Relaxed surfaces of Y2TeSe (R3m)

Miller indices refer to the conventional cell with roughly a = 4.1 Å, c = 21.8 Å. A slab's termination, or an adsorbate's site, needn't be the most stable one. Unless it was free, the lattice is the bulk crystal's, which may come from another functional.

A (01-15) slab (6 Se, 6 Te and 12 Y atoms), relaxed in r2SCAN with the first 8 atoms held:
24
Lattice="4.1111 0 0 2.0555 9.3798 0 0 0 29.6159" pbc="T T F"
Y 2.056 8.037 13.165
Se 2.056 0.682 13.286
Y 4.111 2.617 13.334
Te 2.056 4.933 13.694
Y 4.111 5.785 15.922
Se 2.056 7.809 16.043
Y 2.056 0.365 16.091
Te 4.111 2.681 16.451
Se 2.056 5.096 7.477
Y 4.111 3.172 7.868
Te 4.111 0.041 7.97
Y 4.111 7.009 8.003
Y 2.056 0.844 10.313
Y 2.056 4.872 10.467
Se 4.111 2.877 10.595
Te 4.111 7.168 10.964
Y 2.056 3.512 18.735
Se 4.111 5.561 18.771
Y 2.056 7.506 18.923
Te 2.056 0.448 19.171
Y 4.111 1.367 21.228
Y 4.111 5.334 21.511
Se 2.056 3.326 21.798
Te 2.056 7.595 22.032

A (01-12) slab (5 Se, 5 Te and 10 Y atoms), relaxed in r2SCAN with the first 8 atoms held:
20
Lattice="4.1111 0 0 0 7.6423 0 0 0 30.6077" pbc="T T F"
Se 2.056 3.601 12.188
Y 0 1.67 12.805
Te 0 6.608 14.418
Y 2.056 4.318 14.919
Se 0 2.496 15.572
Y 2.056 0.564 16.189
Te 2.056 5.502 17.803
Y 0 3.212 18.303
Te 0 1.096 7.579
Y 2.056 6.621 8.365
Se 0 4.685 8.677
Y 2.056 2.73 9.38
Te 2.056 0.072 11.116
Y 0 5.401 11.509
Se 2.056 1.374 18.895
Y 0 7.084 19.64
Te 0 4.319 21.259
Y 2.056 1.998 21.562
Se 0 0.401 22.616
Y 2.056 6.148 22.597

A (10-14) slab (5 Se, 5 Te and 10 Y atoms), relaxed in r2SCAN with the first 6 atoms held:
20
Lattice="4.1111 0 0 0 8.6779 0 0 0 29.0513" pbc="T T F"
Se 0 1.31 12.46
Y 0 3.889 13.611
Y 2.056 0.583 14.353
Te 0 6.88 14.492
Se 2.056 3.258 15.441
Y 2.056 5.836 16.591
Y 0 8.27 7.744
Te 0 2.814 8.314
Y 2.056 5.328 8.454
Se 2.056 8.027 9.589
Y 2.056 1.948 10.552
Y 0 7.279 11.414
Te 2.056 4.9 11.516
Y 0 2.575 17.401
Te 2.056 0.168 17.535
Se 0 5.353 18.425
Y 0 7.903 19.824
Y 2.056 4.398 20.135
Te 0 2.223 20.577
Se 2.056 6.894 21.387

A (02-21) slab (7 Se, 7 Te and 14 Y atoms), relaxed in r2SCAN with the first 10 atoms held:
28
Lattice="4.1111 0 0 -2.0555 14.577 0 0 0 28.0528" pbc="T T F"
Te 2.056 8.958 11.955
Se 2.056 12.659 12.257
Y 0 6.846 12.973
Y 0 10.923 13.306
Te 2.056 1.524 13.729
Se 2.056 5.226 14.031
Y 2.056 13.99 14.747
Y 0 3.49 15.08
Te 0 8.668 15.503
Se 0 12.369 15.805
Y 2.056 14.536 7.932
Te 0 9.127 8.278
Se 0 12.818 8.598
Y 2.056 7.273 9.537
Y 2.056 11.137 9.707
Te 0 1.859 10.155
Se 0 5.511 10.378
Y 0 14.28 11.14
Y 2.056 3.808 11.565
Y 2.056 6.595 16.529
Y 2.056 10.627 16.983
Te 0 1.132 17.406
Se 0 5.057 17.679
Y 2.056 3.255 18.161
Y 0 13.529 18.271
Te 2.056 8.291 19.159
Se 2.056 12.211 19.698
Y 0 10.29 19.972

A (02-21) slab (7 Se, 7 Te and 14 Y atoms), relaxed in r2SCAN with the first 10 atoms held:
28
Lattice="4.1111 0 0 -2.0555 14.577 0 0 0 28.0221" pbc="T T F"
Y 0 6.846 12.217
Y 0 10.923 12.55
Te 2.056 1.524 12.973
Se 2.056 5.226 13.275
Y 2.056 13.99 13.991
Y 0 3.49 14.324
Te 0 8.668 14.747
Se 0 12.369 15.049
Y 2.056 6.556 15.765
Y 2.056 10.633 16.098
Te 0 9.305 7.615
Y 2.056 7.367 8.813
Y 2.056 11.106 9.133
Te 0 1.805 9.335
Se 0 5.554 9.603
Y 0 14.347 10.366
Y 2.056 3.763 10.709
Te 2.056 8.969 11.313
Se 2.056 12.711 11.507
Te 0 1.2 16.669
Se 0 4.945 16.74
Y 0 13.586 17.485
Y 2.056 3.299 17.686
Te 2.056 8.279 18.404
Se 2.056 12.23 18.816
Y 0 10.382 19.218
Y 0 6.034 19.262
Se 2.056 4.447 20.22

A (10-11) slab (4 Se, 4 Te and 8 Y atoms), relaxed in r2SCAN with the first 6 atoms held:
16
Lattice="4.1111 0 0 -2.0555 7.3606 0 0 0 28.7562" pbc="T T F"
Y 2.056 4.604 12.001
Y 2.056 0.566 12.661
Se 2.056 6.609 14.079
Te 2.056 2.944 14.677
Y 0 5.178 15.515
Y 0 1.14 16.175
Te 2.056 1.849 7.552
Y 0 3.94 8.601
Y 0 0.044 9.009
Se 0 6.077 10.538
Te 0 2.336 11.183
Se 0 7.165 17.51
Te 0 3.479 18.372
Y 2.056 5.777 18.816
Y 2.056 1.462 19.694
Se 0 0.143 20.996

A (2 1 -3 13) slab (10 Se, 10 Te and 20 Y atoms), relaxed in r2SCAN with the first 16 atoms held:
40
Lattice="9.6024 0 0 2.6401 10.5516 0 0 0 26.0515" pbc="T T F"
Se 2.064 5.09 11.056
Te 7.977 9.216 11.282
Y 11.009 10.059 11.386
Y 4.394 3.706 11.848
Se 3.824 8.654 12.105
Te 7.097 2.229 12.331
Y 10.129 3.072 12.435
Y 6.154 7.27 12.897
Se 2.944 1.666 13.154
Te 8.857 5.793 13.38
Y 2.287 6.636 13.484
Y 5.274 0.282 13.946
Se 4.704 5.23 14.204
Te 10.617 9.357 14.43
Y 4.047 10.2 14.534
Y 7.034 3.846 14.996
Y 9.323 0.125 7.887
Te 5.147 9.24 7.967
Y 8.374 10.176 8.468
Y 1.404 3.576 8.798
Se 10.632 8.411 8.789
Te 4.316 2.274 9.033
Y 7.492 2.911 9.342
Y 3.463 7.288 9.735
Te 6.159 5.697 10.128
Se 9.899 1.497 10.159
Y 9.236 6.411 10.365
Y 2.658 0.154 10.717
Se 6.566 8.743 15.194
Te 9.746 2.369 15.509
Y 3.115 3.236 15.48
Y 8.859 7.294 16.246
Se 5.525 1.929 16.409
Y 4.821 6.939 16.478
Te 1.972 5.854 16.608
Y 7.9 0.367 16.945
Se 7.063 5.482 17.311
Y 6.663 10.373 17.393
Te 3.752 9.613 17.694
Se 8.96 9.14 18.364

A (11-20) slab (7 Se, 7 Te and 14 Y atoms), relaxed in r2SCAN:
28
Lattice="7.1206 0 0 2.3735 7.2643 0 0 0 27.6333" pbc="T T F"
Te 4.811 1.893 7.431
Se 4.709 5.81 7.543
Y 2.368 7.246 7.854
Y 6.844 4.113 7.989
Y 3.667 4.066 9.639
Y 3.606 0.005 9.653
Te 1.235 2.009 9.684
Se 8.344 5.694 9.768
Te 4.753 2.013 11.748
Y 7.108 4.08 11.741
Y 0.011 0.013 11.76
Se 4.75 5.748 11.767
Y 3.568 0.021 13.817
Te 1.198 2.035 13.817
Y 3.57 4.075 13.817
Se 8.311 5.735 13.817
Y 0.011 0.013 15.873
Te 4.753 2.013 15.886
Y 7.108 4.08 15.892
Se 4.75 5.748 15.867
Te 1.235 2.009 17.95
Se 8.344 5.694 17.866
Y 3.606 0.005 17.98
Y 3.667 4.066 17.995
Y 6.844 4.113 19.644
Y 2.368 7.246 19.779
Se 4.709 5.81 20.09
Te 4.811 1.893 20.202

A (01-18) slab (7 Se, 7 Te and 14 Y atoms), relaxed in r2SCAN with the first 12 atoms held:
28
Lattice="4.1111 0 0 0 11.9545 0 0 0 30.2434" pbc="T T F"
Y 0 8.78 11.977
Se 2.056 10.722 12.562
Y 0 0.639 13.055
Te 2.056 2.811 13.939
Y 2.056 5.953 14.14
Se 0 7.895 14.725
Y 2.056 9.766 15.218
Te 0 11.937 16.103
Y 0 3.125 16.304
Se 2.056 5.067 16.889
Y 0 6.939 17.382
Te 2.056 9.11 18.266
Y 0 2.449 7.901
Se 2.056 4.466 8.028
Y 0 6.226 8.931
Te 2.056 8.52 9.485
Y 2.056 11.655 9.79
Se 0 1.544 10.462
Y 2.056 3.486 10.847
Te 0 5.625 11.822
Y 2.056 0.252 18.501
Se 0 2.321 19.052
Y 2.056 4.245 19.784
Y 0 9.508 20.447
Te 0 6.408 20.468
Se 2.056 11.192 21.457
Y 0 1.287 21.605
Te 2.056 3.19 22.63

A (11-23) slab (7 Se, 7 Te and 14 Y atoms), relaxed in r2SCAN with the first 10 atoms held:
28
Lattice="7.1206 0 0 -1.1868 7.5495 0 0 0 28.6974" pbc="T T F"
Y 5.934 5.303 12.022
Te 3.56 7.249 12.573
Y 0 1.69 13.136
Se 4.747 3.273 13.584
Y 2.374 4.744 14
Te 0 6.689 14.55
Y 3.56 1.13 15.114
Se 1.187 2.713 15.562
Y 5.934 4.184 15.978
Te 3.56 6.129 16.528
Se 0.912 4.799 7.683
Te 4.768 0.787 8.413
Y 5.879 6.355 8.382
Y -0.183 2.84 9.364
Se 4.589 4.347 9.618
Y 2.306 5.9 9.923
Te 1.198 0.32 10.587
Y 3.613 2.218 11.163
Se 1.229 3.858 11.615
Y 0.001 0.567 17.113
Se 4.721 2.152 17.454
Y 2.376 3.617 18.044
Te -0.016 5.546 18.578
Y 3.619 0.026 19.024
Se 1.221 1.643 19.674
Y 5.807 2.978 19.81
Te 3.515 4.95 20.674
Y 5.518 7.166 20.65

A (10-12) slab (10 Se, 10 Te and 20 Y atoms), relaxed in r2SCAN with the first 14 atoms held:
40
Lattice="4.1111 0 0 0 22.9268 0 0 0 27.5664" pbc="T T F"
Y 2.056 13.366 12.02
Y 0 16.751 12.162
Se 0 0.014 12.637
Te 2.056 3.757 12.662
Y 0 6.093 13.148
Y 2.056 9.478 13.29
Se 2.056 15.667 13.765
Te 0 19.41 13.791
Y 2.056 21.746 14.276
Y 0 2.204 14.418
Se 0 8.393 14.893
Te 2.056 12.137 14.919
Y 0 14.472 15.404
Y 2.056 17.857 15.547
Y 0 0.175 7.935
Y 2.056 15.743 9.022
Te 0 2.846 9.139
Se 2.056 21.734 9.163
Y 2.056 5.092 9.85
Y 0 8.075 9.919
Se 0 14.454 10.34
Te 2.056 18.323 10.395
Y 2.056 1.136 10.923
Y 0 20.694 10.893
Te 0 10.881 11.383
Se 2.056 7.307 11.625
Se 2.056 1.192 16.011
Te 0 4.815 16.114
Y 2.056 7.159 16.631
Y 0 10.574 16.711
Se 0 16.908 17.235
Te 2.056 20.542 17.224
Y 0 22.739 17.412
Y 2.056 3.239 18.038
Y 2.056 15.317 18.289
Se 2.056 9.606 18.403
Te 0 13.175 18.396
Se 0 1.866 19.301
Y 0 8.02 19.463
Te 2.056 5.861 19.625

A (12-38) slab (9 Se, 9 Te and 18 Y atoms), relaxed in r2SCAN with the first 15 atoms held:
36
Lattice="8.6779 0 0 -3.8952 10.1555 0 0 0 25.8323" pbc="T T F"
Te 3.872 6.478 10.831
Y -0.477 1.481 10.943
Se 0.25 4.257 11.269
Y 0.881 6.995 11.544
Te 1.924 9.891 12.038
Y 6.253 4.895 12.15
Se -1.697 7.67 12.476
Y 2.829 0.253 12.751
Te 3.872 3.149 13.244
Y 4.305 8.308 13.356
Se 0.25 0.928 13.682
Y 0.881 3.666 13.957
Te 1.924 6.563 14.451
Y 6.253 1.566 14.563
Se 6.98 4.342 14.889
Se 1.953 4.404 7.589
Te 3.819 9.769 8.23
Y 2.503 7.026 8.271
Y -0.5 4.985 8.733
Se -0.111 7.742 8.705
Y 4.848 0.138 9.291
Te 5.841 3.117 9.443
Y -2.572 8.391 9.865
Se 2.218 0.927 10.006
Y 2.825 3.659 10.206
Y -1.082 7.119 15.289
Y 4.341 4.914 15.731
Te -0.055 10.039 15.663
Y 0.823 0.325 16.269
Se 5.001 7.717 16.287
Y 2.282 8.456 16.804
Te 1.852 3.2 16.965
Se 7.071 1.035 17.49
Y -1.08 3.956 17.523
Y 4.505 2.029 17.78
Te 0.074 6.727 18.137

A (1 1 -2 12) slab (8 Se, 8 Te and 16 Y atoms), relaxed in r2SCAN with the first 16 atoms held:
32
Lattice="7.1206 0 0 2.3735 10.9715 0 0 0 25.1707" pbc="T T F"
Y 2.374 7.885 10.372
Te 3.56 10.765 10.526
Se 1.187 5.333 10.587
Y 7.121 2.703 10.716
Y 5.934 6.345 11.733
Se 4.747 3.792 11.948
Te 7.121 9.224 11.887
Y 3.56 1.163 12.077
Y 2.374 4.805 13.094
Te 3.56 7.684 13.248
Se 1.187 2.252 13.309
Y 2.374 10.594 13.438
Y 5.934 3.264 14.455
Te 7.121 6.143 14.609
Se 4.747 0.711 14.67
Y 5.934 9.054 14.799
Te 1.064 2.993 7.672
Se 8.221 8.441 7.741
Y 7.05 0.037 7.898
Y 7.14 5.842 8.202
Se 4.651 6.744 9.048
Te 4.651 1.314 9.089
Y 5.896 9.314 9.127
Y 3.456 4.159 9.442
Y 2.265 1.768 15.766
Te 3.506 4.602 16.045
Y 2.416 7.582 16.043
Se 3.688 10.13 16.18
Y 6.023 0.061 16.972
Y 5.907 6.056 17.244
Te 7.004 2.962 17.446
Se 7.252 8.517 17.584

A (0 1 -1 11) slab (7 Se, 7 Te and 14 Y atoms), relaxed in r2SCAN with the first 12 atoms held:
28
Lattice="4.1111 0 0 2.0555 14.9395 0 0 0 28.4956" pbc="T T F"
Se 4.111 12.539 11.972
Te 4.111 4.512 12.19
Y 2.056 14.32 12.731
Y 4.111 7.592 12.844
Se 2.056 9.428 13.704
Te 2.056 1.4 13.921
Y 4.111 11.209 14.462
Y 2.056 4.481 14.575
Se 4.111 6.317 15.435
Te 2.056 13.229 15.652
Y 2.056 8.098 16.194
Y 4.111 1.37 16.306
Y 4.111 1.921 7.895
Se 2.056 3.902 8.285
Y 4.111 5.515 9.414
Y 4.111 13.841 9.401
Se 4.111 0.658 10.308
Te 2.056 7.697 10.319
Y 2.056 2.539 10.942
Y 2.056 10.728 11.099
Se 2.056 3.269 17.182
Te 4.111 10.177 17.333
Y 4.111 13.222 17.853
Y 4.111 5.106 18.259
Te 2.056 7.074 19.046
Se 2.056 14.792 19.059
Y 2.056 1.844 19.563
Te 4.111 3.54 20.873
